Relaxed structures from a DFT study of these cases:
- N on Si's site with added H near the interface of Al2O3 on Si(001)
- N on Si's site near the interface of Al2O3 on Si(001)

They can include metastable forms and reference structures, such as a clean host or a free molecule. Learned potentials proposed many of the starting structures, and made any amorphous part.

A periodic cell (Al54H5NO93Si103), relaxed in r2SCAN:
256
Lattice="10.8885 0 0 0 10.8885 0 0.0498 0.3116 31.9149" pbc="T T T"
O 1.466 4.262 0.043
O 4.051 7.114 0.111
Si 8.383 2.594 0.549
Si 0.248 5.31 0.525
Si 5.119 5.937 0.529
Si 6.021 10.446 0.497
Si 7.757 8.785 0.647
Si 10.713 0.455 0.681
Si 2.58 3.208 0.694
Si 3.054 8.273 0.715
Si 6.886 1.356 1.848
Si 1.396 6.98 1.808
Si 6.821 6.992 1.839
Si 9.579 4.183 1.877
Si 9.513 9.721 1.893
Si 1.45 1.569 1.956
Si 4.123 4.361 1.985
Si 4.327 9.698 2.001
Si 2.864 0.18 3.235
Si 5.539 2.864 3.156
Si 8.225 5.615 3.164
Si 0.057 8.34 3.178
Si 0.03 2.88 3.322
Si 2.729 5.685 3.315
Si 8.234 0.168 3.36
Si 5.563 8.292 3.375
Si 4.18 1.563 4.601
Si 6.881 4.243 4.55
Si 1.404 4.272 4.646
Si 9.579 6.984 4.564
Si 1.442 9.701 4.556
Si 9.598 1.534 4.7
Si 4.128 6.984 4.682
Si 6.905 9.669 4.708
Si 0.111 0.158 5.98
Si 5.519 0.188 5.992
Si 2.799 2.904 5.968
Si 8.224 2.931 5.995
Si 0.046 5.645 5.974
Si 5.519 5.585 5.959
Si 8.272 8.315 6.017
Si 2.772 8.368 5.99
Si 4.157 4.251 7.333
Si 1.421 6.993 7.348
Si 6.873 6.955 7.341
Si 4.147 9.713 7.349
Si 9.638 9.699 7.344
Si 1.464 1.531 7.353
Si 6.879 1.552 7.357
Si 9.589 4.297 7.361
Si 2.831 0.183 8.738
Si 8.264 0.175 8.69
Si 0.077 2.907 8.685
Si 5.511 2.914 8.708
Si 2.804 5.62 8.687
Si 8.245 5.659 8.742
Si 5.5 8.322 8.693
Si 0.086 8.361 8.719
Si 1.441 4.265 10.047
Si 6.891 9.684 10.028
Si 4.207 1.54 10.1
Si 9.607 1.549 10.065
Si 6.857 4.294 10.062
Si 4.154 6.957 10.088
Si 9.598 7.062 10.105
Si 1.463 9.691 10.08
Si 0.102 0.173 11.421
Si 5.616 0.163 11.435
Si 2.794 2.881 11.405
Si 8.198 2.925 11.4
Si 0.073 5.655 11.38
Si 2.793 8.315 11.447
Si 5.556 5.644 11.476
Si 8.204 8.405 11.503
Si 4.225 4.163 12.737
Si 9.562 4.33 12.704
Si 4.228 9.681 12.714
Si 1.431 1.554 12.805
Si 1.366 6.987 12.806
Si 7.036 1.443 12.87
Si 6.899 7.012 12.904
Si 9.501 9.881 12.854
H 9.3 1.262 12.963
N 8.705 0.671 13.563
Si 2.829 5.524 14.03
Si 10.835 2.955 14.066
Si 2.855 10.991 14.05
Si 5.521 2.767 14.223
Si 8.278 5.585 14.236
Si 10.799 8.359 14.204
Si 5.56 8.465 14.2
Si 9.338 1.469 15.27
Si 4.147 6.986 15.276
Si 1.421 4.199 15.37
Si 1.444 9.674 15.373
Si 4.082 1.417 15.591
Si 6.83 4.196 15.551
Si 9.548 6.977 15.714
Si 6.826 9.76 15.755
Si 0.329 0.573 16.318
Si 2.086 2.252 16.532
Si 2.657 8.13 16.635
Si 5.655 5.88 16.658
Si 0.48 5.816 16.753
Si 7.866 2.633 17.001
Si 5.55 0.318 17.126
Si 7.881 8.105 17.061
O 1.546 7.014 17.163
O 6.825 6.84 17.342
O 6.87 1.37 17.562
H 10.814 0.326 17.732
H 4.836 5.294 17.737
O 3.553 8.718 17.827
O 2.126 2.295 18.195
O 0.394 5.029 18.19
O 8.335 3.26 18.403
O 8.466 8.703 18.441
O 5.153 0.327 18.787
Al 1.008 3.606 19.231
O 1.413 10.023 19.237
Al 1.581 0.835 19.289
Al 6.969 0.849 19.431
Al 3.729 8.226 19.468
O 8.74 0.575 19.611
O 2.462 4.629 19.577
O 5.43 7.598 19.592
O 0.306 2.027 19.674
Al 1.138 6.029 19.739
O 5.373 4.693 19.798
O 7.915 5.563 19.841
Al 6.25 6.125 20.009
O 2.228 7.452 19.996
Al 8.615 9.607 19.953
Al 7.672 3.728 20.098
O 10.671 7.19 20.08
O 6.576 2.296 20.303
Al 0.828 8.767 20.338
O 6.885 10.137 20.378
Al 4.394 11.043 20.443
O 2.852 1.011 20.518
Al 9.806 1.556 20.627
Al 3.874 4.405 20.557
O 0.239 4.665 20.559
Al 9.11 6.595 20.692
O 4.253 9.346 20.741
O 10.145 9.605 20.817
Al 6.011 8.659 20.998
O 8.07 8.067 21.099
O 9.065 3.1 21.151
O 4.114 3.015 21.614
O 6.094 6.605 21.767
O 5.207 0.716 21.922
O 10.61 0.907 22.04
Al 5.839 2.489 22.049
O 3.393 5.479 21.988
Al 2.789 1.896 22.054
O 6.92 4.04 22.053
Al 10.436 4.406 22.144
O 1.373 9.197 22.099
O 9.075 5.66 22.227
O 1.503 3.11 22.366
Al 10.636 10.014 22.518
Al 4.643 6.442 22.739
O 6.205 9.107 22.759
O 7.357 1.645 22.89
Al 8.211 8.418 22.893
Al 6.659 10.905 22.891
Al 8.309 3.1 22.965
Al 2.169 4.629 22.972
O 0.713 5.587 23.05
Al 7.219 5.553 23.093
O 9.997 8.285 23.186
O 8.346 10.194 23.248
O 2.163 0.886 23.336
O 3.975 7.932 23.272
O 10.054 3.143 23.443
Al 2.427 8.752 23.396
Al 0.409 1.78 23.518
Al 10.907 6.974 23.946
O 5.289 2.717 23.959
O 5.483 5.554 23.976
O 7.655 7.123 23.96
O 10.739 10.81 24.245
O 7.945 4.329 24.313
Al 4.982 9.157 24.277
O 2.989 4.114 24.423
O 5.736 10.812 24.498
O 1.466 7.827 24.569
Al 4.753 4.19 24.702
O 3.202 9.746 24.711
Al 9.123 10.471 24.834
Al 2.156 0.432 25.086
Al 5.083 1.41 25.084
O 1.038 2.043 25.302
O 10.254 6.143 25.355
Al 8.868 5.049 25.59
Al 7.399 7.664 25.645
O 3.452 1.563 25.697
O 5.712 8.277 25.653
O 8.552 9.033 25.702
Al 2.317 3.146 25.85
O 8.558 0.599 26.186
Al 2.004 8.43 26.19
O 7.725 6.088 26.45
O 1.442 10.212 26.432
O 4.5 4.337 26.481
O 5.88 2.01 26.56
O 1.854 4.902 26.555
O 9.874 4.216 26.812
O 3.472 7.433 26.76
Al 0.284 5.738 26.91
Al 3.4 5.698 27.058
Al 7.359 1.365 27.178
O 0.801 7.514 27.177
Al 5.191 8.107 27.424
Al 8.231 9.745 27.365
O 2.742 2.884 27.729
Al 4.735 2.861 27.676
O 7.252 8.284 27.689
Al 0.414 10.86 27.735
Al 9.676 2.974 27.995
O 9.943 9.72 27.957
O 7.965 2.643 28.18
Al 7.62 6.585 28.174
O 7.057 10.883 28.219
O 10.622 1.517 28.335
O 5.658 6.536 28.263
O 4.688 9.42 28.392
O 9.441 6.888 28.536
Al 10.651 8.129 28.482
O 0.519 5.225 28.679
O 4.438 1.35 28.777
O 3.323 5.274 28.842
Al 2.709 1.539 28.947
Al 1.912 4.192 28.855
O 1.802 10.94 28.928
O 5.607 3.772 28.959
Al 5.462 10.751 29.124
O 7.966 5.222 29.298
Al 5.006 5.396 29.417
Al 7.29 3.634 29.532
Al 9.82 5.409 29.619
O 9.91 3.513 29.683
O 1.655 2.696 29.891
O 0.578 8.579 29.885
Al 10.861 2.077 30.176
Al 1.411 9.943 30.372
O 5.722 10.928 30.844
O 0.404 0.434 31.032
O 5.53 5.563 31.035
O 7.545 3.167 31.159
O 10.303 6.019 31.167
H 8.234 8.723 31.179
H 3.444 2.901 31.527
O 2.634 9.633 31.5
O 9.803 2 31.888

A periodic cell (Al54H5NO93Si103), relaxed in r2SCAN:
256
Lattice="10.8885 0 0 0 10.8885 0 0.0498 0.3116 31.9149" pbc="T T T"
O 1.475 4.233 0.033
O 4.057 7.078 0.109
Si 0.257 5.279 0.529
Si 5.129 5.904 0.532
Si 6.026 10.412 0.496
Si 8.383 2.564 0.554
Si 7.761 8.744 0.634
Si 10.717 0.422 0.68
Si 2.586 3.174 0.69
Si 3.061 8.237 0.716
Si 1.41 6.939 1.815
Si 6.834 6.952 1.836
Si 6.895 1.313 1.854
Si 9.591 4.144 1.88
Si 9.525 9.67 1.878
Si 1.458 1.531 1.952
Si 4.133 4.319 1.981
Si 4.337 9.658 2.003
Si 2.87 0.139 3.235
Si 5.544 2.821 3.16
Si 8.235 5.572 3.167
Si 0.066 8.294 3.181
Si 0.04 2.833 3.324
Si 2.741 5.636 3.316
Si 8.248 0.106 3.351
Si 5.575 8.247 3.373
Si 4.188 1.515 4.606
Si 1.42 4.22 4.648
Si 6.892 4.196 4.553
Si 9.593 6.933 4.57
Si 1.455 9.652 4.558
Si 9.611 1.468 4.688
Si 4.147 6.933 4.678
Si 6.925 9.611 4.71
Si 0.122 0.102 5.985
Si 5.54 0.136 5.985
Si 2.807 2.851 5.982
Si 8.232 2.856 5.977
Si 5.532 5.54 5.967
Si 0.057 5.583 5.976
Si 2.795 8.317 5.984
Si 8.285 8.251 6.031
Si 4.174 4.2 7.34
Si 9.604 4.196 7.337
Si 1.442 6.939 7.333
Si 4.181 9.658 7.34
Si 1.474 1.467 7.367
Si 6.888 1.498 7.365
Si 6.896 6.882 7.369
Si 9.644 9.647 7.353
Si 2.864 0.117 8.729
Si 8.271 0.129 8.707
Si 0.069 2.826 8.707
Si 5.521 2.859 8.724
Si 8.253 5.507 8.73
Si 2.818 5.569 8.685
Si 0.105 8.295 8.701
Si 5.542 8.293 8.707
Si 1.452 4.196 10.033
Si 9.616 6.922 10.013
Si 4.22 1.486 10.112
Si 9.608 1.47 10.121
Si 6.889 4.159 10.132
Si 4.192 6.91 10.064
Si 1.479 9.645 10.052
Si 6.924 9.652 10.079
Si 2.785 2.823 11.412
Si 0.091 5.585 11.358
Si 2.815 8.262 11.402
Si 8.306 8.274 11.394
Si 0.1 10.955 11.421
Si 5.642 0.17 11.499
Si 5.582 5.597 11.466
Si 8.204 2.771 11.555
Si 4.196 4.167 12.715
Si 9.546 4.308 12.701
Si 4.189 9.684 12.672
Si 1.39 1.489 12.787
Si 1.442 6.896 12.758
Si 6.949 7.003 12.84
Si 9.611 9.627 12.76
Si 6.883 1.468 13.145
Si 10.752 2.87 14.025
Si 2.847 5.504 14.018
H 8.479 10.746 13.954
Si 0.045 8.255 14.081
Si 5.614 8.52 14.086
Si 2.837 10.98 14.056
Si 8.29 5.608 14.23
Si 5.425 2.913 14.299
N 7.824 0.537 14.565
Si 4.156 7.062 15.229
Si 1.348 4.183 15.331
Si 9.226 1.599 15.444
Si 1.391 9.678 15.352
Si 3.977 1.497 15.586
Si 6.81 4.328 15.605
Si 9.634 7.017 15.635
Si 6.857 10.017 15.599
Si 0.225 0.544 16.349
Si 1.966 2.256 16.529
Si 5.736 6.136 16.637
Si 2.651 8.174 16.604
Si 0.494 5.835 16.734
Si 8.088 8.358 16.894
Si 5.514 0.535 17.107
Si 7.884 2.8 17.064
O 1.605 6.996 17.136
O 6.842 7.289 17.069
O 6.861 1.502 17.558
H 10.829 0.256 17.783
O 3.571 8.746 17.793
H 5.071 5.657 17.861
O 2.078 2.324 18.187
O 0.393 5.065 18.181
O 8.577 8.91 18.323
O 8.331 3.362 18.489
O 5.146 0.385 18.744
Al 0.981 3.64 19.231
O 1.438 10.049 19.245
Al 1.562 0.867 19.288
Al 6.974 0.907 19.425
Al 3.723 8.259 19.44
O 8.737 0.649 19.619
O 2.437 4.649 19.595
O 5.432 7.624 19.579
O 0.297 2.061 19.701
Al 1.121 6.062 19.729
O 5.341 4.71 19.823
O 7.875 5.625 19.84
Al 8.633 9.676 19.917
Al 6.207 6.145 20.045
O 2.223 7.482 19.979
O 10.658 7.234 20.069
Al 7.642 3.786 20.152
O 6.558 2.332 20.316
Al 0.827 8.8 20.337
O 6.883 10.169 20.298
Al 4.388 0.202 20.425
O 2.847 1.057 20.508
O 0.199 4.71 20.548
Al 3.843 4.427 20.578
Al 9.795 1.609 20.652
Al 9.097 6.633 20.687
O 4.259 9.39 20.697
O 10.148 9.657 20.807
Al 6.016 8.713 20.959
O 8.063 8.12 21.062
O 9.055 3.148 21.186
O 4.094 3.039 21.637
O 6.081 6.633 21.783
O 5.216 0.737 21.906
O 3.373 5.511 22.001
O 10.585 0.944 22.063
Al 2.755 1.932 22.051
Al 5.823 2.514 22.061
O 6.905 4.074 22.055
Al 10.417 4.437 22.143
O 1.363 9.226 22.099
O 9.053 5.699 22.223
O 1.473 3.15 22.357
Al 10.624 10.043 22.52
Al 4.627 6.472 22.75
O 6.206 9.146 22.727
O 7.348 1.679 22.899
Al 8.189 8.453 22.875
Al 6.653 10.939 22.904
Al 8.299 3.132 22.988
Al 2.146 4.66 22.983
O 0.693 5.62 23.046
Al 7.203 5.589 23.1
O 9.98 8.311 23.172
O 2.143 0.925 23.337
O 3.966 7.971 23.262
O 8.338 10.225 23.252
Al 2.412 8.78 23.4
Al 0.391 1.813 23.536
O 10.043 3.183 23.469
Al 10.885 7.002 23.949
O 5.281 2.736 23.966
O 5.463 5.577 23.984
O 7.637 7.162 23.954
O 7.925 4.361 24.315
Al 4.969 9.185 24.273
O 10.738 10.822 24.253
O 2.975 4.121 24.418
O 5.724 10.835 24.495
O 1.451 7.852 24.569
Al 4.735 4.208 24.705
O 3.193 9.781 24.699
Al 9.12 10.488 24.842
Al 2.138 0.452 25.089
Al 5.068 1.429 25.091
O 1.024 2.063 25.313
O 10.24 6.158 25.356
Al 8.859 5.062 25.597
Al 7.389 7.685 25.647
O 5.699 8.299 25.647
O 3.438 1.582 25.703
O 8.545 9.051 25.706
Al 2.305 3.168 25.86
O 8.55 0.619 26.187
Al 1.986 8.436 26.2
O 7.713 6.103 26.446
O 1.433 10.219 26.435
O 4.479 4.344 26.484
O 1.842 4.921 26.535
O 5.871 2.021 26.565
O 9.862 4.223 26.815
O 3.46 7.441 26.759
Al 0.274 5.739 26.912
Al 3.379 5.706 27.066
Al 7.351 1.376 27.183
O 0.787 7.517 27.179
Al 5.178 8.114 27.421
Al 8.223 9.753 27.371
O 2.726 2.899 27.743
Al 4.721 2.867 27.681
O 7.243 8.289 27.683
Al 0.409 10.858 27.748
Al 9.672 2.977 28.002
O 9.933 9.722 27.963
O 7.96 2.649 28.188
Al 7.611 6.588 28.176
O 7.047 10.889 28.218
O 10.615 1.516 28.34
O 5.647 6.543 28.263
O 4.677 9.428 28.386
O 9.432 6.886 28.541
Al 10.639 8.13 28.486
O 0.515 5.221 28.679
O 4.429 1.354 28.778
Al 1.903 4.192 28.9
O 3.311 5.281 28.851
O 1.804 10.934 28.929
Al 2.699 1.54 28.952
O 5.599 3.777 28.956
Al 5.452 10.753 29.127
O 7.959 5.221 29.298
Al 4.999 5.4 29.418
Al 7.279 3.636 29.544
Al 9.813 5.406 29.626
O 9.91 3.511 29.69
O 1.645 2.684 29.905
O 0.579 8.573 29.879
Al 10.849 2.065 30.188
Al 1.421 9.929 30.374
O 5.719 10.913 30.844
O 0.409 0.415 31.028
O 5.542 5.542 31.031
O 7.546 3.152 31.164
O 10.312 6.004 31.173
H 8.226 8.68 31.162
H 3.449 2.868 31.519
O 2.639 9.597 31.501
O 9.8 1.968 31.884

A periodic cell (Al54H5NO93Si103, charge +2), relaxed in r2SCAN:
256
Lattice="10.8885 0 0 0 10.8885 0 0.0498 0.3116 31.9149" pbc="T T T"
O 1.476 4.243 0.031
O 4.05 7.086 0.108
Si 8.377 2.565 0.54
Si 0.252 5.281 0.517
Si 5.119 5.909 0.517
Si 6.024 10.413 0.483
Si 7.76 8.745 0.615
Si 10.709 0.424 0.663
Si 2.585 3.177 0.672
Si 3.053 8.248 0.7
Si 6.89 1.315 1.844
Si 1.404 6.944 1.8
Si 6.829 6.957 1.818
Si 1.455 1.534 1.933
Si 9.586 4.143 1.867
Si 9.518 9.672 1.862
Si 4.126 4.324 1.97
Si 4.334 9.661 1.991
Si 5.539 2.825 3.144
Si 8.228 5.575 3.148
Si 2.865 0.144 3.218
Si 0.058 8.299 3.165
Si 8.244 0.107 3.339
Si 0.036 2.835 3.309
Si 2.733 5.644 3.304
Si 5.572 8.249 3.358
Si 6.891 4.196 4.531
Si 9.592 6.93 4.545
Si 1.456 9.651 4.535
Si 4.187 1.515 4.585
Si 1.419 4.216 4.63
Si 9.614 1.464 4.669
Si 4.148 6.931 4.661
Si 6.926 9.605 4.692
Si 0.122 0.099 5.973
Si 5.539 0.138 5.968
Si 2.806 2.85 5.971
Si 8.23 2.854 5.959
Si 5.533 5.538 5.956
Si 0.053 5.584 5.961
Si 8.285 8.247 6.019
Si 2.794 8.321 5.969
Si 1.482 1.457 7.348
Si 6.894 1.492 7.341
Si 4.183 4.19 7.323
Si 9.606 4.186 7.312
Si 1.45 6.931 7.305
Si 9.651 9.637 7.33
Si 4.19 9.655 7.316
Si 6.905 6.873 7.351
Si 2.88 0.12 8.723
Si 8.276 0.122 8.692
Si 0.069 2.819 8.695
Si 5.527 2.851 8.719
Si 8.249 5.488 8.724
Si 2.823 5.566 8.67
Si 0.111 8.286 8.684
Si 5.55 8.295 8.697
Si 1.461 4.183 10.004
Si 4.205 6.904 10.036
Si 9.631 6.893 9.98
Si 1.504 9.627 10.016
Si 4.243 1.475 10.113
Si 9.602 1.466 10.099
Si 6.899 4.133 10.132
Si 6.93 9.657 10.061
Si 2.788 2.824 11.409
Si 0.1 5.561 11.35
Si 8.283 8.221 11.354
Si 2.837 8.258 11.396
Si 0.15 10.977 11.373
Si 5.668 0.17 11.524
Si 5.577 5.591 11.46
Si 8.203 2.744 11.582
Si 9.752 9.491 12.628
Si 4.194 4.168 12.703
Si 9.555 4.292 12.684
Si 1.481 6.86 12.724
Si 4.205 9.678 12.66
Si 1.399 1.489 12.78
Si 6.944 6.984 12.831
Si 6.91 1.436 13.222
H 8.93 10.302 13.546
Si 10.718 2.833 14.047
Si 2.857 5.496 14.041
Si 0.121 8.189 14.083
Si 5.639 8.548 14.107
Si 2.858 10.986 14.064
Si 8.294 5.587 14.233
Si 5.411 2.935 14.296
N 7.684 0.665 14.691
Si 4.189 7.06 15.218
Si 1.341 4.153 15.313
Si 1.402 9.684 15.331
Si 9.14 1.532 15.417
Si 3.985 1.51 15.588
Si 6.826 4.314 15.605
Si 9.638 7.007 15.601
Si 6.911 10.113 15.553
Si 0.172 0.505 16.344
Si 1.935 2.227 16.55
Si 2.67 8.18 16.611
Si 0.504 5.828 16.729
Si 5.769 6.15 16.651
Si 8.109 8.401 16.881
O 6.866 7.33 16.999
Si 7.908 2.781 17.113
O 1.612 6.997 17.07
Si 5.512 0.538 17.166
O 6.852 1.513 17.587
H 10.764 0.186 17.764
O 3.585 8.746 17.79
H 5.132 5.664 17.885
O 2.061 2.309 18.188
O 0.39 5.071 18.157
O 8.607 8.937 18.297
O 8.375 3.371 18.509
O 5.112 0.412 18.78
O 1.437 10.068 19.217
Al 1.558 0.881 19.323
Al 0.903 3.67 19.281
Al 3.744 8.254 19.448
Al 6.964 0.903 19.486
O 8.727 0.65 19.639
O 2.365 4.657 19.645
O 5.451 7.627 19.562
O 0.274 2.063 19.709
O 5.266 4.754 19.802
Al 1.104 6.09 19.758
O 7.87 5.612 19.855
Al 8.637 9.659 19.928
O 2.224 7.498 19.954
Al 6.2 6.136 20.069
O 10.658 7.276 20.059
Al 7.691 3.783 20.198
O 6.566 2.364 20.317
Al 0.832 8.829 20.337
O 6.885 10.138 20.269
Al 4.352 0.207 20.477
O 0.059 4.782 20.502
O 2.812 1.065 20.559
Al 3.803 4.446 20.602
Al 9.793 1.58 20.689
Al 9.134 6.583 20.709
O 4.258 9.386 20.705
O 10.159 9.689 20.801
Al 6.023 8.699 20.968
O 8.095 8.106 21.058
O 9.08 3.127 21.226
O 4.078 3.048 21.646
O 6.084 6.668 21.784
O 5.256 0.741 21.895
O 3.385 5.555 22.009
O 10.588 0.939 22.099
Al 2.66 2.029 22.051
Al 5.819 2.531 22.072
O 6.914 4.087 22.051
O 1.368 9.25 22.101
O 1.44 3.32 22.205
Al 10.489 4.395 22.168
O 9.066 5.669 22.254
Al 10.61 10.036 22.531
O 6.216 9.158 22.725
Al 4.647 6.493 22.769
O 7.363 1.691 22.904
Al 8.191 8.448 22.87
Al 6.671 10.952 22.911
Al 8.318 3.14 23.01
Al 2.157 4.726 22.991
O 0.701 5.672 23.038
Al 7.225 5.586 23.113
O 9.984 8.323 23.175
O 8.351 10.225 23.239
O 3.973 7.979 23.286
O 2.07 1.065 23.375
Al 2.424 8.798 23.402
O 10.068 3.16 23.521
Al 0.295 1.716 23.671
O 5.289 2.745 23.957
O 5.472 5.571 23.984
Al 10.888 7.024 23.967
O 7.637 7.166 23.957
O 7.93 4.358 24.328
Al 4.978 9.213 24.267
O 10.701 10.83 24.284
O 2.955 4.098 24.404
O 5.765 10.85 24.506
O 1.456 7.889 24.585
O 3.227 9.879 24.6
Al 4.722 4.208 24.701
Al 9.081 10.482 24.853
Al 2.187 0.473 25.106
Al 5.093 1.443 25.09
O 1.005 2.027 25.419
O 10.244 6.164 25.362
Al 8.858 5.073 25.605
O 5.687 8.313 25.648
O 3.462 1.611 25.709
Al 7.371 7.686 25.65
O 8.528 9.048 25.712
Al 2.294 3.172 25.879
O 8.545 0.622 26.194
Al 1.955 8.412 26.241
O 7.707 6.11 26.45
O 1.47 10.205 26.425
O 4.463 4.348 26.477
O 1.837 4.928 26.533
O 5.88 2.036 26.567
O 9.857 4.235 26.824
O 3.446 7.449 26.762
Al 0.266 5.731 26.922
Al 3.375 5.711 27.071
Al 7.348 1.378 27.191
O 0.766 7.506 27.204
Al 5.171 8.122 27.423
Al 8.217 9.752 27.382
Al 4.713 2.867 27.673
O 7.23 8.293 27.694
Al 0.412 10.872 27.711
O 2.721 2.906 27.753
Al 9.668 2.98 28.002
O 9.941 9.728 27.953
O 7.959 2.648 28.194
Al 7.6 6.591 28.18
O 7.042 10.89 28.225
O 10.613 1.52 28.337
O 5.634 6.543 28.256
O 4.662 9.427 28.396
Al 10.621 8.135 28.506
O 9.414 6.894 28.56
O 0.507 5.217 28.69
O 4.424 1.354 28.773
Al 2.696 1.54 28.95
Al 1.9 4.193 28.908
O 3.302 5.287 28.855
O 1.793 10.936 28.918
O 5.588 3.775 28.954
Al 5.444 10.756 29.119
O 7.946 5.22 29.302
Al 4.992 5.398 29.409
Al 7.268 3.634 29.538
Al 9.799 5.405 29.624
O 9.901 3.508 29.697
O 1.645 2.682 29.918
O 0.563 8.566 29.906
Al 10.848 2.061 30.166
Al 1.412 9.931 30.358
O 5.709 10.919 30.843
O 0.4 0.416 31.022
O 5.532 5.54 31.027
H 8.232 8.677 31.149
O 7.527 3.155 31.166
O 10.292 6.003 31.179
H 3.462 2.875 31.514
O 2.627 9.617 31.501
O 9.789 1.967 31.888
